Relaxed structures from a DFT study of a neutral Sn atom on Si's site in clean Si(001)-2×1, strained by +1.5% in its plane

They can include metastable forms and reference structures, such as a clean host or a free molecule. Learned potentials proposed many of the starting structures, and made any amorphous part.

A slab (H32Si223Sn), relaxed in r2SCAN+rVV10 with the first 64 atoms held:
256
Lattice="15.6054 0 0 0 15.6054 0 0 0 30" pbc="T T F"
H 1.144 1.951 6
H 2.758 1.951 6
H 5.045 1.951 6
H 6.659 1.951 6
H 8.946 1.951 6
H 10.56 1.951 6
H 12.848 1.951 6
H 14.462 1.951 6
H 1.144 5.852 6
H 2.758 5.852 6
H 5.045 5.852 6
H 6.659 5.852 6
H 8.946 5.852 6
H 10.56 5.852 6
H 12.848 5.852 6
H 14.462 5.852 6
H 1.144 9.753 6
H 2.758 9.753 6
H 5.045 9.753 6
H 6.659 9.753 6
H 8.946 9.753 6
H 10.56 9.753 6
H 12.848 9.753 6
H 14.462 9.753 6
H 1.144 13.655 6
H 2.758 13.655 6
H 5.045 13.655 6
H 6.659 13.655 6
H 8.946 13.655 6
H 10.56 13.655 6
H 12.848 13.655 6
H 14.462 13.655 6
Si 0 1.951 6.955
Si 3.901 1.951 6.955
Si 7.803 1.951 6.955
Si 11.704 1.951 6.955
Si 0 5.852 6.955
Si 3.901 5.852 6.955
Si 7.803 5.852 6.955
Si 11.704 5.852 6.955
Si 0 9.753 6.955
Si 3.901 9.753 6.955
Si 7.803 9.753 6.955
Si 11.704 9.753 6.955
Si 0 13.655 6.955
Si 3.901 13.655 6.955
Si 7.803 13.655 6.955
Si 11.704 13.655 6.955
Si 0 0 8.3
Si 3.901 0 8.3
Si 7.803 0 8.3
Si 11.704 0 8.3
Si 0 3.901 8.3
Si 3.901 3.901 8.3
Si 7.803 3.901 8.3
Si 11.704 3.901 8.3
Si 0 7.803 8.3
Si 3.901 7.803 8.3
Si 7.803 7.803 8.3
Si 11.704 7.803 8.3
Si 0 11.704 8.3
Si 3.901 11.704 8.3
Si 7.803 11.704 8.3
Si 11.704 11.704 8.3
Si 1.951 0 9.639
Si 5.852 0 9.646
Si 9.753 0 9.639
Si 13.655 0 9.642
Si 1.951 3.901 9.639
Si 5.852 3.901 9.647
Si 9.754 3.901 9.639
Si 13.655 3.901 9.646
Si 1.95 7.803 9.639
Si 5.852 7.803 9.647
Si 9.753 7.803 9.639
Si 13.655 7.803 9.646
Si 1.951 11.704 9.639
Si 5.852 11.704 9.647
Si 9.754 11.704 9.639
Si 13.655 11.705 9.646
Si 1.951 1.95 10.98
Si 5.852 1.95 10.993
Si 9.753 1.95 10.98
Si 13.655 1.947 10.988
Si 1.951 5.852 10.98
Si 5.852 5.852 10.994
Si 9.753 5.852 10.98
Si 13.655 5.852 10.992
Si 1.951 9.754 10.979
Si 5.852 9.753 10.994
Si 9.753 9.754 10.98
Si 13.655 9.753 10.992
Si 1.951 13.656 10.98
Si 5.852 13.656 10.993
Si 9.753 13.655 10.98
Si 13.655 13.658 10.988
Si 0.006 1.946 12.326
Si 3.894 1.949 12.331
Si 7.81 1.949 12.331
Si 11.698 1.946 12.326
Si 0.007 5.851 12.329
Si 3.893 5.852 12.331
Si 7.811 5.851 12.33
Si 11.697 5.852 12.329
Si 0.007 9.754 12.329
Si 3.893 9.754 12.331
Si 7.811 9.754 12.33
Si 11.697 9.754 12.329
Si 0.006 13.659 12.326
Si 3.894 13.657 12.331
Si 7.81 13.655 12.331
Si 11.698 13.66 12.326
Si 0.017 0 13.676
Si 3.894 0 13.678
Si 7.818 0 13.677
Si 11.695 0 13.677
Si 0.003 3.895 13.667
Si 3.885 3.9 13.673
Si 7.811 3.9 13.674
Si 11.693 3.896 13.666
Si 0.015 7.802 13.672
Si 3.892 7.803 13.675
Si 7.82 7.802 13.674
Si 11.697 7.803 13.674
Si 0.002 11.71 13.667
Si 3.885 11.706 13.673
Si 7.811 11.705 13.675
Si 11.693 11.71 13.666
Si 1.956 0 15.05
Si 5.858 0 14.997
Si 9.756 0 15.049
Si 13.661 0 14.994
Si 1.938 3.891 15.033
Si 5.846 3.901 14.993
Si 9.757 3.892 15.033
Si 13.649 3.9 14.991
Si 1.953 7.803 15.044
Si 5.858 7.803 14.991
Si 9.759 7.803 15.044
Si 13.661 7.803 14.993
Si 1.938 11.714 15.033
Si 5.846 11.705 14.993
Si 9.757 11.714 15.033
Si 13.649 11.705 14.991
Si 5.852 1.952 16.33
Si 13.655 1.951 16.326
Si 5.852 5.853 16.325
Si 13.655 5.851 16.326
Si 5.852 9.752 16.325
Si 13.655 9.754 16.325
Si 5.852 13.653 16.33
Si 13.655 13.654 16.326
Si 1.952 1.951 16.405
Si 9.752 1.951 16.404
Si 1.937 5.837 16.383
Si 9.767 5.837 16.383
Si 1.937 9.768 16.383
Si 9.767 9.768 16.383
Si 1.952 13.654 16.405
Si 9.752 13.654 16.404
Si 3.944 1.951 17.716
Si 7.761 1.954 17.716
Si 11.744 1.951 17.708
Si 15.566 1.953 17.709
Si 3.921 5.832 17.682
Si 7.782 5.832 17.683
Si 11.746 5.852 17.709
Si 15.564 5.851 17.71
Si 3.921 9.772 17.682
Si 7.782 9.775 17.683
Si 11.746 9.752 17.709
Si 15.564 9.755 17.71
Si 3.944 13.653 17.716
Si 7.761 13.652 17.716
Si 11.744 13.654 17.708
Si 15.566 13.653 17.709
Si 15.525 0 19.047
Si 3.804 7.803 18.964
Si 7.837 7.803 18.964
Si 3.937 0 19.063
Si 7.717 0 19.057
Si 11.734 0 19.052
Si 3.986 3.903 19.061
Si 7.771 3.903 19.067
Si 11.788 3.902 19.051
Si 15.573 3.902 19.058
Si 11.751 7.802 19.06
Si 15.504 7.803 19.057
Si 3.986 11.702 19.061
Si 7.771 11.703 19.067
Si 11.789 11.703 19.051
Si 15.574 11.703 19.057
Si 1.917 0 20.274
Si 9.719 0 20.274
Si 1.985 3.9 20.277
Si 9.791 3.902 20.276
Si 1.881 7.803 20.285
Si 9.75 7.803 20.281
Si 1.985 11.705 20.277
Si 9.791 11.704 20.276
Si 5.824 -0.001 20.533
Si 13.626 0 20.507
Si 5.882 3.869 20.54
Si 13.684 3.902 20.519
Si 13.624 7.802 20.522
Si 5.882 11.736 20.54
Si 13.684 11.704 20.518
Sn 5.813 7.803 20.564
Si 1.951 1.95 21.59
Si 9.758 1.951 21.589
Si 1.958 5.846 21.6
Si 9.744 5.848 21.598
Si 1.958 9.76 21.601
Si 9.745 9.758 21.598
Si 1.951 13.656 21.59
Si 9.759 13.655 21.589
Si 5.853 1.933 21.929
Si 13.656 1.945 21.902
Si 13.651 5.851 21.913
Si 13.651 9.753 21.913
Si 5.853 13.671 21.93
Si 13.656 13.661 21.9
Si 5.851 5.704 22.056
Si 5.851 9.902 22.057
Si 0.115 1.84 23.118
Si 7.937 1.849 23.138
Si 11.593 2.05 23.122
Si 3.772 2.053 23.141
Si 11.58 5.745 23.133
Si 0.119 5.947 23.126
Si 0.118 9.657 23.127
Si 11.581 9.861 23.132
Si 3.771 13.553 23.141
Si 11.594 13.557 23.121
Si 0.114 13.764 23.118
Si 7.938 13.754 23.138
Si 3.75 5.71 23.191
Si 7.945 5.919 23.184
Si 7.946 9.685 23.185
Si 3.749 9.897 23.191
Si 2.887 0 23.853
Si 10.713 0.001 23.854
Si 0.977 3.886 23.866
Si 8.847 3.879 23.901
Si 2.91 7.803 23.877
Si 10.708 7.803 23.866
Si 0.975 11.718 23.867
Si 8.852 11.724 23.901
Si 0.663 -0.001 24.544
Si 8.491 -0.001 24.547
Si 0.681 7.802 24.522
Si 3.184 3.869 24.592
Si 11.075 3.887 24.557
Si 8.488 7.802 24.563
Si 3.182 11.737 24.592
Si 11.081 11.719 24.556

A slab (H32Si223Sn), relaxed in r2SCAN+rVV10 with the first 64 atoms held:
256
Lattice="15.6054 0 0 0 15.6054 0 0 0 30" pbc="T T F"
H 1.144 1.951 6
H 2.758 1.951 6
H 5.045 1.951 6
H 6.659 1.951 6
H 8.946 1.951 6
H 10.56 1.951 6
H 12.848 1.951 6
H 14.462 1.951 6
H 1.144 5.852 6
H 2.758 5.852 6
H 5.045 5.852 6
H 6.659 5.852 6
H 8.946 5.852 6
H 10.56 5.852 6
H 12.848 5.852 6
H 14.462 5.852 6
H 1.144 9.753 6
H 2.758 9.753 6
H 5.045 9.753 6
H 6.659 9.753 6
H 8.946 9.753 6
H 10.56 9.753 6
H 12.848 9.753 6
H 14.462 9.753 6
H 1.144 13.655 6
H 2.758 13.655 6
H 5.045 13.655 6
H 6.659 13.655 6
H 8.946 13.655 6
H 10.56 13.655 6
H 12.848 13.655 6
H 14.462 13.655 6
Si 0 1.951 6.955
Si 3.901 1.951 6.955
Si 7.803 1.951 6.955
Si 11.704 1.951 6.955
Si 0 5.852 6.955
Si 3.901 5.852 6.955
Si 7.803 5.852 6.955
Si 11.704 5.852 6.955
Si 0 9.753 6.955
Si 3.901 9.753 6.955
Si 7.803 9.753 6.955
Si 11.704 9.753 6.955
Si 0 13.655 6.955
Si 3.901 13.655 6.955
Si 7.803 13.655 6.955
Si 11.704 13.655 6.955
Si 0 0 8.3
Si 3.901 0 8.3
Si 7.803 0 8.3
Si 11.704 0 8.3
Si 0 3.901 8.3
Si 3.901 3.901 8.3
Si 7.803 3.901 8.3
Si 11.704 3.901 8.3
Si 0 7.803 8.3
Si 3.901 7.803 8.3
Si 7.803 7.803 8.3
Si 11.704 7.803 8.3
Si 0 11.704 8.3
Si 3.901 11.704 8.3
Si 7.803 11.704 8.3
Si 11.704 11.704 8.3
Si 1.951 0 9.634
Si 5.853 0 9.647
Si 9.754 0 9.638
Si 13.654 0 9.647
Si 1.95 3.901 9.638
Si 5.852 3.901 9.647
Si 9.753 3.901 9.639
Si 13.654 3.901 9.647
Si 1.951 7.803 9.637
Si 5.852 7.803 9.647
Si 9.754 7.803 9.639
Si 13.655 7.803 9.647
Si 1.95 11.705 9.638
Si 5.852 11.704 9.647
Si 9.753 11.704 9.639
Si 13.654 11.704 9.647
Si 1.951 1.947 10.974
Si 9.753 1.95 10.979
Si 5.853 1.95 10.994
Si 13.654 1.95 10.994
Si 1.951 5.852 10.977
Si 5.852 5.852 10.994
Si 9.753 5.852 10.98
Si 13.655 5.852 10.994
Si 1.951 9.753 10.977
Si 5.852 9.754 10.994
Si 9.753 9.753 10.98
Si 13.655 9.754 10.994
Si 1.951 13.658 10.974
Si 5.853 13.655 10.994
Si 9.753 13.655 10.979
Si 13.654 13.655 10.994
Si 0.012 1.945 12.325
Si 3.89 1.948 12.326
Si 7.812 1.95 12.332
Si 11.694 1.95 12.331
Si 0.01 5.851 12.328
Si 3.891 5.852 12.328
Si 7.811 5.852 12.331
Si 11.695 5.851 12.331
Si 0.01 9.754 12.328
Si 3.891 9.754 12.328
Si 7.811 9.753 12.331
Si 11.695 9.754 12.331
Si 0.012 13.66 12.325
Si 3.89 13.658 12.326
Si 7.812 13.655 12.332
Si 11.694 13.655 12.331
Si 0.008 0 13.677
Si 3.884 0 13.675
Si 7.811 0 13.678
Si 11.686 0 13.677
Si 0.023 3.894 13.664
Si 3.887 3.897 13.667
Si 7.82 3.901 13.675
Si 11.695 3.901 13.676
Si 0.011 7.802 13.672
Si 3.884 7.803 13.671
Si 7.81 7.802 13.676
Si 11.689 7.803 13.673
Si 0.024 11.71 13.664
Si 3.887 11.708 13.667
Si 7.819 11.704 13.675
Si 11.695 11.705 13.676
Si 1.946 0 15.049
Si 5.845 0 14.994
Si 13.647 0 14.994
Si 1.955 3.9 15.045
Si 5.849 3.894 14.979
Si 13.67 3.889 14.976
Si 1.948 7.803 15.046
Si 5.844 7.803 14.989
Si 9.75 7.803 15.046
Si 13.652 7.803 14.987
Si 1.955 11.706 15.045
Si 5.85 11.711 14.979
Si 13.67 11.716 14.976
Si 9.748 0 15.051
Si 9.757 3.904 15.051
Si 9.757 11.701 15.051
Si 5.848 1.952 16.324
Si 13.653 1.95 16.326
Si 5.841 5.84 16.308
Si 13.671 5.836 16.3
Si 5.841 9.765 16.309
Si 13.671 9.769 16.301
Si 5.848 13.653 16.323
Si 13.653 13.655 16.326
Si 1.949 1.951 16.405
Si 9.751 1.953 16.407
Si 1.953 5.851 16.402
Si 9.754 5.858 16.408
Si 9.754 9.747 16.408
Si 1.953 9.754 16.402
Si 1.949 13.654 16.405
Si 9.751 13.653 16.407
Si 3.941 1.952 17.711
Si 7.756 1.955 17.709
Si 11.743 1.953 17.713
Si 15.561 1.95 17.71
Si 3.943 5.85 17.709
Si 7.742 5.842 17.692
Si 11.772 5.833 17.682
Si 15.566 5.852 17.706
Si 3.943 9.755 17.709
Si 7.742 9.764 17.693
Si 11.772 9.771 17.682
Si 15.566 9.754 17.706
Si 3.941 13.653 17.711
Si 7.756 13.651 17.709
Si 11.743 13.652 17.713
Si 15.561 13.656 17.71
Si 7.754 0 19.05
Si 15.519 3.904 19.049
Si 7.641 7.802 18.998
Si 11.96 7.802 18.959
Si 15.52 11.703 19.049
Si 3.982 0 19.052
Si 11.776 -0.001 19.056
Si 15.565 0 19.057
Si 3.934 3.902 19.058
Si 7.712 3.906 19.056
Si 11.738 3.905 19.062
Si 3.977 7.802 19.054
Si 15.598 7.803 19.056
Si 3.934 11.703 19.059
Si 7.713 11.7 19.056
Si 11.738 11.7 19.062
Si 1.98 0 20.27
Si 1.913 3.902 20.269
Si 9.716 3.857 20.274
Si 1.992 7.803 20.271
Sn 9.831 7.799 20.298
Si 1.913 11.705 20.269
Si 9.716 11.746 20.274
Si 9.765 15.604 20.267
Si 5.874 0 20.523
Si 13.675 0.001 20.52
Si 5.82 3.901 20.527
Si 13.627 3.901 20.522
Si 5.844 7.803 20.539
Si 13.735 7.803 20.531
Si 5.82 11.704 20.527
Si 13.627 11.705 20.522
Si 9.735 1.922 21.581
Si 1.945 1.952 21.584
Si 1.951 5.852 21.584
Si 1.951 9.755 21.583
Si 1.945 13.655 21.585
Si 9.736 13.68 21.582
Si 9.745 5.683 21.727
Si 9.746 9.916 21.724
Si 5.852 1.95 21.916
Si 13.647 1.952 21.912
Si 5.854 5.846 21.931
Si 13.66 5.847 21.923
Si 5.854 9.76 21.93
Si 13.659 9.759 21.923
Si 5.852 13.655 21.917
Si 13.647 13.655 21.913
Si 3.775 1.849 23.123
Si 11.564 1.865 23.103
Si 0.116 2.052 23.123
Si 7.92 2.063 23.136
Si 0.127 5.746 23.13
Si 3.775 5.951 23.128
Si 3.774 9.656 23.128
Si 0.128 9.858 23.128
Si 7.92 13.542 23.137
Si 0.115 13.551 23.124
Si 11.565 13.747 23.105
Si 3.775 13.758 23.123
Si 7.893 5.719 23.212
Si 11.623 5.936 23.217
Si 11.621 9.675 23.214
Si 7.894 9.884 23.21
Si 0.995 -0.001 23.85
Si 8.788 0 23.836
Si 2.895 3.899 23.856
Si 10.702 3.912 23.907
Si 1.001 7.802 23.856
Si 8.774 7.802 23.889
Si 2.894 11.708 23.856
Si 10.702 11.7 23.909
Si 3.22 0.001 24.535
Si 11.013 0.004 24.512
Si 0.67 3.896 24.543
Si 3.225 7.804 24.536
Si 0.669 11.707 24.542
Si 8.451 3.865 24.641
Si 11.002 7.806 24.55
Si 8.451 11.739 24.64

A slab (H32Si223Sn), relaxed in r2SCAN+rVV10 with the first 64 atoms held:
256
Lattice="15.6054 0 0 0 15.6054 0 0 0 30" pbc="T T F"
H 1.144 1.951 6
H 2.758 1.951 6
H 5.045 1.951 6
H 6.659 1.951 6
H 8.946 1.951 6
H 10.56 1.951 6
H 12.848 1.951 6
H 14.462 1.951 6
H 1.144 5.852 6
H 2.758 5.852 6
H 5.045 5.852 6
H 6.659 5.852 6
H 8.946 5.852 6
H 10.56 5.852 6
H 12.848 5.852 6
H 14.462 5.852 6
H 1.144 9.753 6
H 2.758 9.753 6
H 5.045 9.753 6
H 6.659 9.753 6
H 8.946 9.753 6
H 10.56 9.753 6
H 12.848 9.753 6
H 14.462 9.753 6
H 1.144 13.655 6
H 2.758 13.655 6
H 5.045 13.655 6
H 6.659 13.655 6
H 8.946 13.655 6
H 10.56 13.655 6
H 12.848 13.655 6
H 14.462 13.655 6
Si 0 1.951 6.955
Si 3.901 1.951 6.955
Si 7.803 1.951 6.955
Si 11.704 1.951 6.955
Si 0 5.852 6.955
Si 3.901 5.852 6.955
Si 7.803 5.852 6.955
Si 11.704 5.852 6.955
Si 0 9.753 6.955
Si 3.901 9.753 6.955
Si 7.803 9.753 6.955
Si 11.704 9.753 6.955
Si 0 13.655 6.955
Si 3.901 13.655 6.955
Si 7.803 13.655 6.955
Si 11.704 13.655 6.955
Si 0 0 8.3
Si 3.901 0 8.3
Si 7.803 0 8.3
Si 11.704 0 8.3
Si 0 3.901 8.3
Si 3.901 3.901 8.3
Si 7.803 3.901 8.3
Si 11.704 3.901 8.3
Si 0 7.803 8.3
Si 3.901 7.803 8.3
Si 7.803 7.803 8.3
Si 11.704 7.803 8.3
Si 0 11.704 8.3
Si 3.901 11.704 8.3
Si 7.803 11.704 8.3
Si 11.704 11.704 8.3
Si 1.95 0 9.634
Si 5.853 0 9.647
Si 9.753 0 9.638
Si 13.654 0 9.647
Si 1.951 3.901 9.638
Si 5.852 3.901 9.647
Si 9.754 3.901 9.639
Si 13.655 3.901 9.647
Si 1.95 7.803 9.637
Si 5.852 7.803 9.647
Si 9.753 7.803 9.639
Si 13.654 7.803 9.647
Si 1.951 11.705 9.638
Si 5.852 11.704 9.647
Si 9.754 11.704 9.639
Si 13.655 11.704 9.647
Si 1.95 1.947 10.974
Si 9.754 1.95 10.979
Si 5.853 1.95 10.994
Si 13.654 1.95 10.994
Si 1.951 5.852 10.977
Si 5.852 5.852 10.994
Si 9.754 5.852 10.98
Si 13.655 5.852 10.994
Si 1.951 9.753 10.977
Si 5.852 9.754 10.994
Si 9.754 9.753 10.98
Si 13.655 9.754 10.994
Si 1.95 13.658 10.974
Si 5.853 13.655 10.994
Si 9.754 13.655 10.979
Si 13.654 13.655 10.994
Si 0.011 1.947 12.326
Si 3.889 1.946 12.325
Si 7.813 1.95 12.331
Si 11.694 1.95 12.332
Si 0.01 5.851 12.328
Si 3.892 5.852 12.328
Si 7.811 5.851 12.331
Si 11.696 5.852 12.331
Si 0.01 9.754 12.328
Si 3.891 9.754 12.328
Si 7.811 9.754 12.331
Si 11.696 9.754 12.331
Si 0.011 13.658 12.326
Si 3.89 13.66 12.325
Si 7.813 13.655 12.331
Si 11.695 13.656 12.332
Si 0.018 0 13.675
Si 3.893 0 13.677
Si 7.821 0 13.677
Si 11.696 0 13.678
Si 0.014 3.897 13.667
Si 3.878 3.895 13.664
Si 7.812 3.9 13.676
Si 11.687 3.902 13.675
Si 0.017 7.802 13.671
Si 3.89 7.803 13.672
Si 7.818 7.802 13.673
Si 11.696 7.803 13.676
Si 0.014 11.708 13.667
Si 3.878 11.711 13.664
Si 7.812 11.704 13.676
Si 11.687 11.704 13.675
Si 1.956 0 15.049
Si 5.859 0 14.994
Si 13.662 0 14.994
Si 1.947 3.9 15.045
Si 5.837 3.889 14.976
Si 13.657 3.894 14.979
Si 1.954 7.803 15.046
Si 5.855 7.803 14.987
Si 9.757 7.803 15.046
Si 13.663 7.803 14.989
Si 1.946 11.706 15.045
Si 5.837 11.716 14.976
Si 13.657 11.711 14.979
Si 9.759 0 15.051
Si 9.75 3.904 15.052
Si 9.75 11.701 15.052
Si 5.854 1.95 16.326
Si 13.659 1.952 16.324
Si 5.836 5.836 16.301
Si 13.666 5.84 16.308
Si 5.836 9.77 16.3
Si 13.666 9.765 16.308
Si 5.854 13.655 16.326
Si 13.659 13.653 16.324
Si 1.952 1.951 16.405
Si 9.756 1.953 16.407
Si 1.949 5.851 16.402
Si 9.753 5.858 16.408
Si 9.753 9.747 16.408
Si 1.949 9.754 16.402
Si 1.952 13.654 16.405
Si 9.756 13.653 16.407
Si 3.946 1.95 17.709
Si 7.764 1.954 17.713
Si 11.751 1.954 17.709
Si 15.566 1.953 17.71
Si 7.734 5.834 17.682
Si 11.765 5.841 17.692
Si 3.941 5.851 17.706
Si 15.564 5.85 17.709
Si 3.941 9.753 17.705
Si 7.735 9.773 17.682
Si 11.765 9.763 17.692
Si 15.564 9.756 17.709
Si 3.945 13.655 17.71
Si 7.764 13.653 17.713
Si 11.751 13.65 17.709
Si 15.566 13.654 17.711
Si 3.987 3.903 19.049
Si 7.546 7.803 18.958
Si 11.866 7.802 18.997
Si 3.988 11.702 19.049
Si 3.941 0 19.057
Si 7.73 0 19.056
Si 11.753 0 19.05
Si 15.525 0 19.052
Si 7.769 3.905 19.062
Si 11.794 3.905 19.057
Si 15.573 3.903 19.058
Si 3.909 7.803 19.056
Si 15.529 7.803 19.053
Si 7.769 11.701 19.062
Si 11.794 11.699 19.057
Si 15.573 11.703 19.058
Si 1.921 0 20.269
Si 9.741 -0.001 20.267
Si 1.988 3.901 20.269
Si 9.791 3.857 20.275
Si 1.909 7.803 20.271
Sn 9.675 7.802 20.296
Si 1.988 11.704 20.269
Si 9.791 11.746 20.275
Si 5.831 0 20.52
Si 13.632 0 20.523
Si 5.88 3.901 20.522
Si 13.687 3.901 20.527
Si 5.771 7.803 20.53
Si 13.663 7.802 20.539
Si 5.88 11.705 20.522
Si 13.687 11.704 20.527
Si 9.771 1.922 21.582
Si 1.956 1.951 21.584
Si 1.95 5.851 21.583
Si 1.95 9.755 21.584
Si 1.956 13.655 21.584
Si 9.771 13.681 21.582
Si 9.76 5.687 21.725
Si 9.761 9.917 21.725
Si 5.859 1.951 21.912
Si 13.655 1.95 21.917
Si 5.848 5.847 21.922
Si 13.653 5.846 21.93
Si 5.848 9.758 21.922
Si 13.653 9.76 21.931
Si 5.86 13.654 21.912
Si 13.655 13.655 21.917
Si 0.127 1.847 23.123
Si 7.942 1.861 23.104
Si 3.786 2.054 23.123
Si 11.587 2.064 23.137
Si 3.774 5.748 23.128
Si 0.127 5.95 23.128
Si 0.127 9.654 23.129
Si 3.774 9.86 23.129
Si 11.587 13.543 23.137
Si 3.786 13.553 23.123
Si 7.942 13.744 23.105
Si 0.127 13.756 23.123
Si 11.613 5.722 23.209
Si 7.885 5.934 23.215
Si 7.885 9.671 23.214
Si 11.613 9.886 23.21
Si 10.718 0.001 23.837
Si 2.906 0.001 23.85
Si 1.007 3.897 23.856
Si 8.804 3.909 23.907
Si 2.901 7.804 23.855
Si 10.731 7.804 23.887
Si 1.007 11.707 23.856
Si 8.804 11.696 23.908
Si 0.681 -0.001 24.536
Si 8.492 0 24.514
Si 3.232 3.898 24.542
Si 0.677 7.802 24.538
Si 3.232 11.709 24.542
Si 11.054 3.867 24.639
Si 8.504 7.803 24.554
Si 11.054 11.74 24.639
